Relaxed structures from a DFT study of these cases:
- atomic P on the Al/Sc-terminated Al3Sc(111) surface; 1.1 P atoms/nm²
- subsurface interstitial P under the Al/Sc-terminated Al3Sc(111) surface; 1.1 P atoms/nm²
- inward diffusion of P at the Al/Sc-terminated Al3Sc(111) surface; 1.1 P atoms/nm²
- outward diffusion of P at the Al/Sc-terminated Al3Sc(111) surface; 1.1 P atoms/nm²
- the transition state for diffusion of P into the Al/Sc-terminated Al3Sc(111) surface; 1.1 P atoms/nm²

They can include metastable forms, forms that only their symmetry keeps from distorting, and reference structures, such as a clean host or a free molecule. Many lattices were held, and may come from another functional. Learned potentials proposed many of the starting structures, and made any amorphous part.

A slab (54 Al, 1 P and 18 Sc atoms), relaxed in rev-vdW-DF2 with the first 24 atoms held:
73
Lattice="10.0212 0 0 -5.0106 8.6786 0 0 0 25.3" pbc="T T F"
Sc 3.34 0 5.5
Al 8.351 0 5.5
Al 0.835 1.446 5.5
Al 5.846 1.446 5.5
Sc -1.67 2.893 5.5
Al 3.34 2.893 5.5
Al 0.835 4.339 5.5
Al 5.846 4.339 5.5
Al -1.67 5.786 5.5
Sc 3.34 5.786 5.5
Al -4.176 7.232 5.5
Al 0.835 7.232 5.5
Al 1.67 0 7.862
Sc 6.681 0 7.862
Al -0.835 1.446 7.862
Al 4.176 1.446 7.862
Sc 1.67 2.893 7.862
Al 6.681 2.893 7.862
Al -0.835 4.339 7.862
Al 4.175 4.339 7.862
Sc -3.34 5.786 7.862
Al 1.67 5.786 7.862
Al -0.835 7.232 7.862
Al 4.175 7.232 7.862
Al 5.016 0 10.244
Sc 10.015 0.003 10.241
Al 7.516 1.446 10.242
Al 2.504 1.454 10.233
Al 0.006 2.896 10.232
Sc 5.018 2.888 10.241
Al -2.505 4.345 10.233
Al 2.507 4.34 10.23
Sc 0.005 5.793 10.241
Al 5.018 5.788 10.232
Al -2.504 7.234 10.23
Al 2.504 7.236 10.244
Sc 3.329 0.004 12.615
Al 8.333 0.002 12.628
Al 0.836 1.442 12.594
Al 5.858 1.431 12.627
Sc -1.662 2.906 12.612
Al 3.341 2.896 12.591
Al 0.836 4.337 12.589
Al 5.843 4.337 12.595
Al -1.671 5.784 12.589
Sc 3.351 5.777 12.615
Al -4.172 7.232 12.59
Al 0.842 7.243 12.631
Sc 1.673 2.894 14.918
Sc -3.338 5.787 14.918
Al 1.702 0.001 15.049
Al -0.811 1.454 14.964
Al 4.157 1.466 14.969
Al 6.677 2.916 14.964
Al -0.846 4.317 15.047
Al 1.664 5.764 14.962
Al -0.849 7.215 14.962
Al 4.203 7.225 14.969
Sc 6.685 0.004 15.114
Al 4.163 4.367 15.05
Sc 9.944 0.001 17.315
Al 7.752 1.85 17.265
Sc 5.053 2.824 17.315
Sc 0.042 5.854 17.323
Al 2.735 6.833 17.266
Al -0.455 8.675 17.266
Al 2.389 1.463 17.542
Al 5.089 5.692 17.542
Al 0.085 2.98 17.563
Al 2.55 4.231 17.595
Al -2.47 4.453 17.563
Al -2.616 7.214 17.594
P 6.689 0.008 18.32

A slab (54 Al, 1 P and 18 Sc atoms), relaxed in rev-vdW-DF2 with the first 24 atoms held:
73
Lattice="10.0212 0 0 -5.0106 8.6786 0 0 0 25.3" pbc="T T F"
Sc 3.34 0 5.5
Al 8.351 0 5.5
Al 0.835 1.446 5.5
Al 5.846 1.446 5.5
Sc -1.67 2.893 5.5
Al 3.34 2.893 5.5
Al 0.835 4.339 5.5
Al 5.846 4.339 5.5
Al -1.67 5.786 5.5
Sc 3.34 5.786 5.5
Al -4.176 7.232 5.5
Al 0.835 7.232 5.5
Al 1.67 0 7.862
Sc 6.681 0 7.862
Al -0.835 1.446 7.862
Al 4.176 1.446 7.862
Sc 1.67 2.893 7.862
Al 6.681 2.893 7.862
Al -0.835 4.339 7.862
Al 4.175 4.339 7.862
Sc -3.34 5.786 7.862
Al 1.67 5.786 7.862
Al -0.835 7.232 7.862
Al 4.175 7.232 7.862
Sc 0.001 0.003 10.24
Al 5.018 0.003 10.244
Al 7.515 1.45 10.234
Al 2.505 1.454 10.243
Al 0.008 2.895 10.237
Sc 5.012 2.896 10.238
Al -2.507 4.347 10.236
Al 2.509 4.34 10.234
Sc 0.002 5.788 10.24
Al 5.018 5.788 10.236
Al -2.503 7.236 10.234
Al 2.503 7.239 10.237
Sc 3.344 0.006 12.621
Al 8.35 0.003 12.613
Al 0.829 1.445 12.61
Al 5.854 1.448 12.603
Sc -1.667 2.896 12.604
Al 3.338 2.901 12.603
Al 0.837 4.341 12.613
Al 5.845 4.339 12.613
Al -1.674 5.787 12.598
Sc 3.341 5.79 12.604
Al -4.173 7.231 12.598
Al 0.837 7.227 12.61
Sc -3.331 5.803 14.939
Al 1.677 0.003 14.983
Sc 6.667 0.005 14.951
Al 4.181 1.455 14.985
Al 9.163 1.473 15.006
Sc 1.681 2.884 14.951
Al 6.719 2.907 15.004
Al -0.834 4.315 15.006
Al 4.169 4.379 15.004
Al 1.704 5.779 15.006
Al -0.836 7.239 14.983
Al 4.153 7.222 15.005
Sc 0.016 0.009 17.301
Sc 5.013 2.896 17.305
Sc 0 5.804 17.3
Al 5.174 0.016 17.368
Al 2.439 1.594 17.368
Al -2.598 7.071 17.363
Al 7.559 1.483 17.539
Al -0.04 2.925 17.485
Al 7.524 4.288 17.493
Al 2.515 4.394 17.539
Al 4.961 5.767 17.492
Al 2.554 7.214 17.486
P -1.688 8.646 18.904

A slab (54 Al, 1 P and 18 Sc atoms), relaxed in rev-vdW-DF2 with the first 24 atoms held:
73
Lattice="10.0212 0 0 -5.0106 8.6786 0 0 0 25.3" pbc="T T F"
Sc 3.34 0 5.5
Al 8.351 0 5.5
Al 0.835 1.446 5.5
Al 5.846 1.446 5.5
Sc -1.67 2.893 5.5
Al 3.34 2.893 5.5
Al 0.835 4.339 5.5
Al 5.846 4.339 5.5
Al -1.67 5.786 5.5
Sc 3.34 5.786 5.5
Al -4.176 7.232 5.5
Al 0.835 7.232 5.5
Al 1.67 0 7.862
Sc 6.681 0 7.862
Al -0.835 1.446 7.862
Al 4.176 1.446 7.862
Sc 1.67 2.893 7.862
Al 6.681 2.893 7.862
Al -0.835 4.339 7.862
Al 4.175 4.339 7.862
Sc -3.34 5.786 7.862
Al 1.67 5.786 7.862
Al -0.835 7.232 7.862
Al 4.175 7.232 7.862
Al 5.017 0 10.247
Sc 10.018 0.002 10.239
Al 7.514 1.443 10.239
Al 2.507 1.454 10.234
Al 0.006 2.896 10.227
Sc 5.014 2.891 10.239
Al -2.506 4.346 10.227
Al 2.505 4.34 10.236
Sc 0.004 5.792 10.246
Al 5.017 5.791 10.234
Al -2.504 7.232 10.236
Al 2.502 7.238 10.247
Sc 3.333 0.004 12.616
Al 8.333 0 12.627
Al 0.847 1.448 12.585
Al 5.856 1.43 12.627
Sc -1.659 2.911 12.592
Al 3.351 2.891 12.606
Al 0.84 4.348 12.605
Al 5.842 4.35 12.585
Al -1.665 5.794 12.605
Sc 3.348 5.78 12.616
Al 5.839 7.24 12.606
Al 0.848 7.254 12.641
Al -0.802 1.473 14.899
Sc 1.669 2.895 14.925
Al 6.689 2.934 14.899
Sc -3.337 5.786 14.925
Al 4.147 1.432 15.009
Al -0.841 4.328 15.006
Al 1.692 5.768 14.992
Al -0.86 7.241 14.992
Al 4.179 7.2 15.009
Al 1.67 0.001 15.058
Sc 6.703 0.038 15.15
Al 4.178 4.339 15.058
P 7.72 1.799 17.067
Sc 9.807 0.061 17.308
Sc 5.171 2.737 17.308
Sc 0.017 5.813 17.306
Al 2.661 6.871 17.427
Al -0.389 8.632 17.43
Al 2.369 1.453 17.502
Al 0.013 2.991 17.494
Al 2.591 4.228 17.541
Al -2.425 4.399 17.495
Al 5.086 5.67 17.502
Al -2.644 7.25 17.541
Al 6.86 0.306 18.75

A slab (54 Al, 1 P and 18 Sc atoms), relaxed in rev-vdW-DF2 with the first 24 atoms held:
73
Lattice="10.0212 0 0 -5.0106 8.6786 0 0 0 25.3" pbc="T T F"
Sc 3.34 0 5.5
Al 8.351 0 5.5
Al 0.835 1.446 5.5
Al 5.846 1.446 5.5
Sc -1.67 2.893 5.5
Al 3.34 2.893 5.5
Al 0.835 4.339 5.5
Al 5.846 4.339 5.5
Al -1.67 5.786 5.5
Sc 3.34 5.786 5.5
Al -4.176 7.232 5.5
Al 0.835 7.232 5.5
Al 1.67 0 7.862
Sc 6.681 0 7.862
Al -0.835 1.446 7.862
Al 4.176 1.446 7.862
Sc 1.67 2.893 7.862
Al 6.681 2.893 7.862
Al -0.835 4.339 7.862
Al 4.175 4.339 7.862
Sc -3.34 5.786 7.862
Al 1.67 5.786 7.862
Al -0.835 7.232 7.862
Al 4.175 7.232 7.862
Al 7.673 1.61 10.063
Al -0.212 8.635 10.057
Al 2.51 7.232 10.232
Sc 0.012 0.016 10.259
Al 2.477 1.509 10.29
Al 0.031 2.935 10.293
Al -2.538 4.4 10.29
Al 2.52 4.367 10.26
Sc -0.015 5.79 10.259
Al 4.992 5.787 10.261
Al -2.542 7.24 10.291
Sc 5.049 2.837 10.415
Al 6.346 0.583 11.93
Sc 3.482 0.163 12.688
Al 0.852 1.532 12.685
Sc 8.154 2.857 12.687
Al 3.18 3.081 12.733
Al 0.717 4.328 12.674
Al 5.765 4.57 12.73
Al -1.746 5.822 12.684
Sc 3.29 5.885 12.692
Al -4.102 7.337 12.678
Al 8.642 0.02 12.805
Al 0.681 6.991 12.819
P 5.427 2.176 13.262
Sc 6.579 0.197 14.814
Al 1.633 0.139 15.086
Al 9.094 1.597 15.138
Sc 1.577 3.026 15.083
Al -0.917 4.449 15.091
Sc -3.394 5.945 15.086
Al -0.908 7.403 15.145
Al 4.097 4.495 15.151
Al 1.653 5.916 15.157
Al 4.091 7.327 15.156
Al 4.02 1.58 15.304
Al 6.661 3.103 15.292
Sc -0.06 0.155 17.41
Sc -0.074 5.93 17.42
Sc 4.925 3.074 17.514
Al 4.958 0.155 17.624
Al 7.437 1.584 17.646
Al -0.122 3.04 17.605
Al 4.916 5.96 17.606
Al -2.545 7.429 17.641
Al 2.426 7.403 17.581
Al 2.419 1.587 17.684
Al -2.555 4.504 17.689
Al 2.434 4.529 17.657

A slab (54 Al, 1 P and 18 Sc atoms), relaxed in rev-vdW-DF2 with the first 24 atoms held:
73
Lattice="10.0212 0 0 -5.0106 8.6786 0 0 0 25.3" pbc="T T F"
Sc 3.34 0 5.5
Al 8.351 0 5.5
Al 0.835 1.446 5.5
Al 5.846 1.446 5.5
Sc -1.67 2.893 5.5
Al 3.34 2.893 5.5
Al 0.835 4.339 5.5
Al 5.846 4.339 5.5
Al -1.67 5.786 5.5
Sc 3.34 5.786 5.5
Al -4.176 7.232 5.5
Al 0.835 7.232 5.5
Al 1.67 0 7.862
Sc 6.681 0 7.862
Al -0.835 1.446 7.862
Al 4.176 1.446 7.862
Sc 1.67 2.893 7.862
Al 6.681 2.893 7.862
Al -0.835 4.339 7.862
Al 4.175 4.339 7.862
Sc -3.34 5.786 7.862
Al 1.67 5.786 7.862
Al -0.835 7.232 7.862
Al 4.175 7.232 7.862
Al 5.018 0.021 10.237
Al 7.504 1.464 10.229
Sc 5.004 2.912 10.239
Al 2.517 4.344 10.249
Sc -0.003 5.753 10.221
Al 2.505 7.241 10.223
Sc -4.967 8.673 10.218
Al 2.52 1.467 10.262
Al 0.014 2.884 10.259
Al 7.498 4.347 10.262
Al 5.021 5.784 10.252
Al -2.488 7.23 10.253
Al 8.478 0.154 12.434
Al 0.644 7.197 12.456
Al 3.372 2.897 12.648
Al 0.842 4.325 12.639
Al -4.154 7.227 12.642
Sc 3.3 0.021 12.661
Al 5.881 1.403 12.693
Al 0.845 1.455 12.669
Sc -1.653 2.945 12.664
Al 5.834 4.308 12.653
Al -1.68 5.788 12.666
Sc 3.348 5.799 12.679
P 2.24 7.723 14.073
Sc 1.688 2.895 15.006
Sc 6.678 5.772 14.998
Al 1.658 0.007 15.08
Al 4.21 1.39 15.091
Al 9.139 1.504 15.129
Al 6.716 2.851 15.077
Al 4.193 4.314 15.099
Al -0.825 4.374 15.076
Al -0.842 7.306 15.121
Al 1.707 5.698 15.278
Al 4.252 7.162 15.28
Sc 6.666 0.073 16.246
Sc 5.058 2.819 17.412
Sc 0.004 5.865 17.444
Sc 9.95 0.041 17.453
Al 2.448 1.486 17.565
Al 0.057 2.964 17.559
Al -2.507 4.416 17.557
Al 5.075 5.727 17.637
Al -2.598 7.214 17.603
Al 2.528 4.256 17.661
Al 2.689 6.899 18
Al -0.41 8.675 18.038
Al 7.727 1.817 18.091

A slab (54 Al, 1 P and 18 Sc atoms), relaxed in rev-vdW-DF2 with the first 24 atoms held:
73
Lattice="10.0212 0 0 -5.0106 8.6786 0 0 0 25.3" pbc="T T F"
Sc 3.34 0 5.5
Al 8.351 0 5.5
Al 0.835 1.446 5.5
Al 5.846 1.446 5.5
Sc -1.67 2.893 5.5
Al 3.34 2.893 5.5
Al 0.835 4.339 5.5
Al 5.846 4.339 5.5
Al -1.67 5.786 5.5
Sc 3.34 5.786 5.5
Al -4.176 7.232 5.5
Al 0.835 7.232 5.5
Al 1.67 0 7.862
Sc 6.681 0 7.862
Al -0.835 1.446 7.862
Al 4.176 1.446 7.862
Sc 1.67 2.893 7.862
Al 6.681 2.893 7.862
Al -0.835 4.339 7.862
Al 4.175 4.339 7.862
Sc -3.34 5.786 7.862
Al 1.67 5.786 7.862
Al -0.835 7.232 7.862
Al 4.175 7.232 7.862
Al 5.011 0.005 10.237
Sc 10.016 0.005 10.245
Al 2.509 1.45 10.237
Al 7.523 1.45 10.232
Al 0.007 2.896 10.238
Sc 5.019 2.908 10.241
Al -2.503 4.348 10.234
Al 2.505 4.347 10.232
Sc 0.007 5.784 10.246
Al 5.017 5.792 10.234
Al -2.499 7.243 10.244
Al 2.505 7.24 10.238
Al 0.839 1.466 12.599
Al 5.881 1.482 12.559
Sc -1.664 2.892 12.613
Al 3.353 2.941 12.56
Al 5.859 4.363 12.627
Al -1.683 5.773 12.591
Sc 3.337 5.791 12.613
Al 0.849 7.245 12.599
Al 5.841 7.214 12.59
Sc 3.368 0.047 12.666
Al 8.35 0.001 12.654
Al 0.837 4.338 12.654
P 4.196 1.481 14.805
Al -0.784 7.067 14.835
Al -3.51 8.64 14.834
Sc 6.516 0.061 14.991
Al 9.167 1.443 15.041
Sc 1.806 2.78 14.993
Al 6.741 2.945 14.999
Al -0.807 4.288 15.049
Al 4.19 4.419 15
Sc -3.312 5.834 15.026
Al 1.676 5.767 15.041
Al 4.117 7.231 15.049
Al -1.764 8.522 16.918
Sc 4.845 2.607 17.106
Sc -0.125 5.914 17.332
Sc -4.837 8.635 17.332
Al -0.102 2.92 17.447
Al 2.58 7.158 17.447
Al 7.565 1.476 17.45
Al 7.477 4.186 17.483
Al 2.506 4.397 17.451
Al 4.897 5.675 17.484
Al 2.195 1.899 18.214
Al 0.545 8.636 18.209
Al -2.853 6.632 18.367

A slab (54 Al, 1 P and 18 Sc atoms), relaxed in rev-vdW-DF2 with the first 24 atoms held:
73
Lattice="10.0212 0 0 -5.0106 8.6786 0 0 0 25.3" pbc="T T F"
Sc 3.34 0 5.5
Al 8.351 0 5.5
Al 0.835 1.446 5.5
Al 5.846 1.446 5.5
Sc -1.67 2.893 5.5
Al 3.34 2.893 5.5
Al 0.835 4.339 5.5
Al 5.846 4.339 5.5
Al -1.67 5.786 5.5
Sc 3.34 5.786 5.5
Al -4.176 7.232 5.5
Al 0.835 7.232 5.5
Al 1.67 0 7.862
Sc 6.681 0 7.862
Al -0.835 1.446 7.862
Al 4.176 1.446 7.862
Sc 1.67 2.893 7.862
Al 6.681 2.893 7.862
Al -0.835 4.339 7.862
Al 4.175 4.339 7.862
Sc -3.34 5.786 7.862
Al 1.67 5.786 7.862
Al -0.835 7.232 7.862
Al 4.175 7.232 7.862
Sc 0.008 0.013 10.208
Al 2.514 1.468 10.246
Al 7.519 1.501 10.192
Al 0.015 2.911 10.246
Al 4.984 5.771 10.229
Al 2.506 7.202 10.229
Al -2.46 7.262 10.192
Al 5.04 0 10.277
Sc 5.014 2.889 10.251
Al -2.52 4.365 10.277
Al 2.515 4.356 10.284
Sc -0.005 5.787 10.251
Al 8.146 0.04 12.394
Al -4.039 7.075 12.394
Al 0.861 1.491 12.543
Al 3.321 2.905 12.634
Al 0.855 4.329 12.634
Al 5.817 1.443 12.661
Sc 8.34 2.891 12.657
Al 5.819 4.299 12.664
Al -1.659 5.759 12.661
Al 0.813 7.189 12.664
Sc -1.667 8.668 12.656
Sc 3.388 5.869 12.816
Al 4.759 8.244 14.298
Sc 1.606 2.782 14.969
Sc 6.477 5.885 14.997
Sc 1.857 8.553 14.997
Al 4.272 1.361 15.071
Al 6.598 2.914 15.074
Al 4.087 4.151 15.141
Al -0.958 4.38 15.071
Al 1.551 5.615 15.142
Al -0.777 7.171 15.074
Al 8.977 1.772 15.331
Al -2.955 8.661 15.33
P 3.799 6.579 15.658
Sc 4.917 8.518 17.16
Sc 4.967 2.764 17.449
Sc -0.09 5.684 17.449
Al 2.426 4.204 17.561
Al 7.456 4.223 17.56
Al -0.072 8.57 17.561
Al 2.443 1.349 17.684
Al 7.465 1.336 17.67
Al -0.054 2.791 17.685
Al -2.577 7.134 17.669
Al 4.941 5.626 17.807
Al 2.401 7.093 17.807

A slab (54 Al, 1 P and 18 Sc atoms), relaxed in rev-vdW-DF2 with the first 24 atoms held:
73
Lattice="10.0212 0 0 -5.0106 8.6786 0 0 0 25.3" pbc="T T F"
Sc 3.34 0 5.5
Al 8.351 0 5.5
Al 0.835 1.446 5.5
Al 5.846 1.446 5.5
Sc -1.67 2.893 5.5
Al 3.34 2.893 5.5
Al 0.835 4.339 5.5
Al 5.846 4.339 5.5
Al -1.67 5.786 5.5
Sc 3.34 5.786 5.5
Al -4.176 7.232 5.5
Al 0.835 7.232 5.5
Al 1.67 0 7.862
Sc 6.681 0 7.862
Al -0.835 1.446 7.862
Al 4.176 1.446 7.862
Sc 1.67 2.893 7.862
Al 6.681 2.893 7.862
Al -0.835 4.339 7.862
Al 4.175 4.339 7.862
Sc -3.34 5.786 7.862
Al 1.67 5.786 7.862
Al -0.835 7.232 7.862
Al 4.175 7.232 7.862
Sc 0.002 0.004 10.245
Al 2.502 1.447 10.236
Al 7.515 1.449 10.236
Al 0.014 2.894 10.235
Sc 5.01 2.891 10.245
Al -2.508 4.35 10.236
Al 2.508 4.339 10.235
Sc 0.003 5.789 10.245
Al 5.021 5.788 10.236
Al -2.506 7.231 10.239
Al 2.499 7.246 10.235
Al 0.001 8.676 10.235
Al 8.352 0.012 12.622
Al 0.841 1.442 12.625
Al 5.836 1.433 12.605
Sc -1.65 2.91 12.602
Al 3.333 2.878 12.602
Al 0.844 4.346 12.622
Al 5.845 4.339 12.599
Al -1.669 5.788 12.606
Sc 3.344 5.813 12.6
Al -4.173 7.234 12.606
Al 0.828 7.236 12.627
Sc -1.674 8.671 12.618
Al 6.731 2.782 14.893
Al 4.054 4.328 14.884
Al 1.716 0.008 15.041
Al 9.16 1.476 15.034
Sc 1.637 2.884 14.965
Al -0.827 4.335 15.023
Sc -3.337 5.791 14.981
Al 1.71 5.777 15.035
Al 4.168 7.239 15.021
Al -0.848 7.273 15.04
Sc 1.681 8.645 14.966
Al 4.196 1.479 15.148
P 5.712 4.121 16.616
Sc 0.013 0.021 17.312
Sc 0.017 5.802 17.313
Al 5.016 0.021 17.516
Al 2.529 1.461 17.513
Al -0.051 2.914 17.479
Al 2.558 7.195 17.476
Al -2.469 7.287 17.556
Al 7.511 1.407 17.653
Al 2.482 4.311 17.653
Al -2.37 4.415 18.096
Al 5.022 5.945 18.105
Sc 4.971 2.809 18.512

A slab (54 Al, 1 P and 18 Sc atoms), relaxed in rev-vdW-DF2 with the first 24 atoms held:
73
Lattice="10.0212 0 0 -5.0106 8.6786 0 0 0 25.3" pbc="T T F"
Sc 3.34 0 5.5
Al 8.351 0 5.5
Al 0.835 1.446 5.5
Al 5.846 1.446 5.5
Sc -1.67 2.893 5.5
Al 3.34 2.893 5.5
Al 0.835 4.339 5.5
Al 5.846 4.339 5.5
Al -1.67 5.786 5.5
Sc 3.34 5.786 5.5
Al -4.176 7.232 5.5
Al 0.835 7.232 5.5
Al 1.67 0 7.862
Sc 6.681 0 7.862
Al -0.835 1.446 7.862
Al 4.176 1.446 7.862
Sc 1.67 2.893 7.862
Al 6.681 2.893 7.862
Al -0.835 4.339 7.862
Al 4.175 4.339 7.862
Sc -3.34 5.786 7.862
Al 1.67 5.786 7.862
Al -0.835 7.232 7.862
Al 4.175 7.232 7.862
Sc 0.007 -0.001 10.245
Al 5.013 0.004 10.231
Al 7.517 1.449 10.224
Al 2.506 1.456 10.237
Al 0.01 2.898 10.228
Sc 5.012 2.902 10.238
Al 2.509 4.345 10.231
Al -2.509 4.352 10.241
Sc -0.004 5.794 10.242
Al 5.017 5.791 10.246
Al -2.506 7.234 10.243
Al 2.505 7.243 10.236
Sc 3.347 0.016 12.613
Al 8.358 0 12.598
Al 0.839 1.442 12.607
Al 5.848 1.443 12.578
Sc -1.659 2.889 12.591
Al 3.352 2.902 12.605
Al 0.847 4.34 12.582
Al 5.85 4.361 12.631
Al -1.692 5.799 12.63
Sc 3.332 5.794 12.62
Al -4.16 7.215 12.637
Al 0.829 7.229 12.613
Sc 6.691 0.018 14.921
Sc 1.666 2.905 14.928
Al 6.686 2.87 14.893
Al -0.799 4.331 14.901
Al 1.692 0.027 14.986
Al -0.836 1.47 15
Al 4.177 1.469 15.049
Al 4.152 4.371 15.003
Al 4.153 7.241 14.992
Al -0.839 7.283 15.007
Al 1.675 5.796 15.061
Sc -3.321 5.771 15.152
P -2.294 4.002 17.071
Sc 5.165 3.073 17.315
Sc -0.21 5.75 17.323
Sc -4.988 8.673 17.293
Al 4.617 5.852 17.425
Al -2.343 7.621 17.43
Al 5.098 0.135 17.509
Al 7.598 1.419 17.491
Al 2.58 1.586 17.513
Al 0.01 2.816 17.477
Al 2.365 7.233 17.504
Al 2.362 4.354 17.562
Al -3.162 5.511 18.734

A slab (54 Al, 1 P and 18 Sc atoms), relaxed in rev-vdW-DF2 with the first 24 atoms held:
73
Lattice="10.0212 0 0 -5.0106 8.6786 0 0 0 25.3" pbc="T T F"
Sc 3.34 0 5.5
Al 8.351 0 5.5
Al 0.835 1.446 5.5
Al 5.846 1.446 5.5
Sc -1.67 2.893 5.5
Al 3.34 2.893 5.5
Al 0.835 4.339 5.5
Al 5.846 4.339 5.5
Al -1.67 5.786 5.5
Sc 3.34 5.786 5.5
Al -4.176 7.232 5.5
Al 0.835 7.232 5.5
Al 1.67 0 7.862
Sc 6.681 0 7.862
Al -0.835 1.446 7.862
Al 4.176 1.446 7.862
Sc 1.67 2.893 7.862
Al 6.681 2.893 7.862
Al -0.835 4.339 7.862
Al 4.175 4.339 7.862
Sc -3.34 5.786 7.862
Al 1.67 5.786 7.862
Al -0.835 7.232 7.862
Al 4.175 7.232 7.862
Al 4.986 0.025 10.228
Al 0.007 2.883 10.244
Al 2.52 4.337 10.24
Al 7.513 4.303 10.193
Sc 0.011 5.783 10.204
Al 2.548 7.222 10.197
Al -2.501 7.274 10.226
Sc 0 0.008 10.254
Al 2.514 1.44 10.292
Al 7.508 1.436 10.274
Sc 5.014 2.905 10.253
Al 5.044 5.793 10.282
Al -1.866 5.756 12.397
Al 0.975 7.396 12.4
Al 0.855 4.305 12.537
Al 0.849 1.459 12.647
Al 3.324 2.889 12.637
Al 8.367 0.035 12.66
Al 5.829 1.49 12.657
Sc -1.678 2.908 12.659
Al 5.82 4.35 12.665
Sc 3.338 5.804 12.666
Al -4.194 7.275 12.66
Sc -1.619 8.611 12.808
Al -0.239 6.229 14.313
Sc 1.616 3.017 14.981
Sc -3.152 5.917 14.997
Sc 1.477 8.593 14.999
Al 1.561 0.18 15.131
Al 9.086 1.416 15.06
Al 4.096 1.651 15.113
Al 6.622 2.878 15.089
Al 4.271 4.435 15.074
Al 4.242 7.298 15.084
Al -1.025 4.021 15.349
Al 2.069 5.82 15.358
P -1.194 7.911 15.673
Sc -0.078 5.96 17.18
Sc 9.951 0.114 17.436
Sc 4.978 3.033 17.447
Al 2.449 1.577 17.533
Al 7.476 1.577 17.561
Al 4.942 5.906 17.56
Al -0.033 3.003 17.679
Al -2.556 4.458 17.663
Al 2.459 4.454 17.707
Al 2.455 7.35 17.661
Al 4.955 0.164 17.813
Al -2.595 7.371 17.808

A slab (54 Al, 1 P and 18 Sc atoms), relaxed in rev-vdW-DF2 with the first 24 atoms held:
73
Lattice="10.0212 0 0 -5.0106 8.6786 0 0 0 25.3" pbc="T T F"
Sc 3.34 0 5.5
Al 8.351 0 5.5
Al 0.835 1.446 5.5
Al 5.846 1.446 5.5
Sc -1.67 2.893 5.5
Al 3.34 2.893 5.5
Al 0.835 4.339 5.5
Al 5.846 4.339 5.5
Al -1.67 5.786 5.5
Sc 3.34 5.786 5.5
Al -4.176 7.232 5.5
Al 0.835 7.232 5.5
Al 1.67 0 7.862
Sc 6.681 0 7.862
Al -0.835 1.446 7.862
Al 4.176 1.446 7.862
Sc 1.67 2.893 7.862
Al 6.681 2.893 7.862
Al -0.835 4.339 7.862
Al 4.175 4.339 7.862
Sc -3.34 5.786 7.862
Al 1.67 5.786 7.862
Al -0.835 7.232 7.862
Al 4.175 7.232 7.862
Sc 0.009 0.015 10.24
Al 5.019 0.004 10.238
Al 2.508 1.456 10.234
Al 7.516 1.455 10.232
Al 0.007 2.9 10.234
Sc 5.018 2.892 10.246
Al -2.506 4.348 10.238
Al 2.513 4.352 10.245
Sc -0.005 5.792 10.246
Al 5.011 5.792 10.238
Al -2.498 7.236 10.232
Al 2.51 7.235 10.238
Sc 3.348 0.002 12.612
Al 8.364 0.052 12.559
Al 0.849 1.471 12.626
Sc -1.673 2.9 12.612
Al 3.327 2.883 12.588
Al 0.833 4.323 12.588
Al 5.862 4.356 12.6
Al -4.138 7.27 12.559
Al 0.841 7.254 12.6
Al 5.849 1.447 12.657
Al -1.672 5.789 12.656
Sc 3.37 5.838 12.67
Al 4.228 4.17 14.831
Al 1.497 5.747 14.831
P 4.204 7.282 14.806
Al 1.733 0.056 14.999
Al 4.206 1.398 15.049
Al -0.819 1.53 14.999
Sc 1.699 2.943 15.024
Al 6.69 2.877 15.041
Al -0.893 4.342 15.049
Sc 6.512 5.85 14.996
Al -0.855 7.233 15.04
Sc 1.81 8.565 14.996
Al 3.262 5.649 16.901
Sc 4.85 8.402 17.11
Sc 4.891 3.031 17.33
Sc 0.178 5.751 17.329
Al 4.913 0.036 17.45
Al -2.427 4.274 17.45
Al 2.469 1.305 17.483
Al 7.521 1.512 17.452
Al -0.106 2.791 17.483
Al -2.452 7.27 17.452
Al 5.558 5.752 18.218
Al 2.201 7.689 18.216
Al 2.17 3.762 18.358
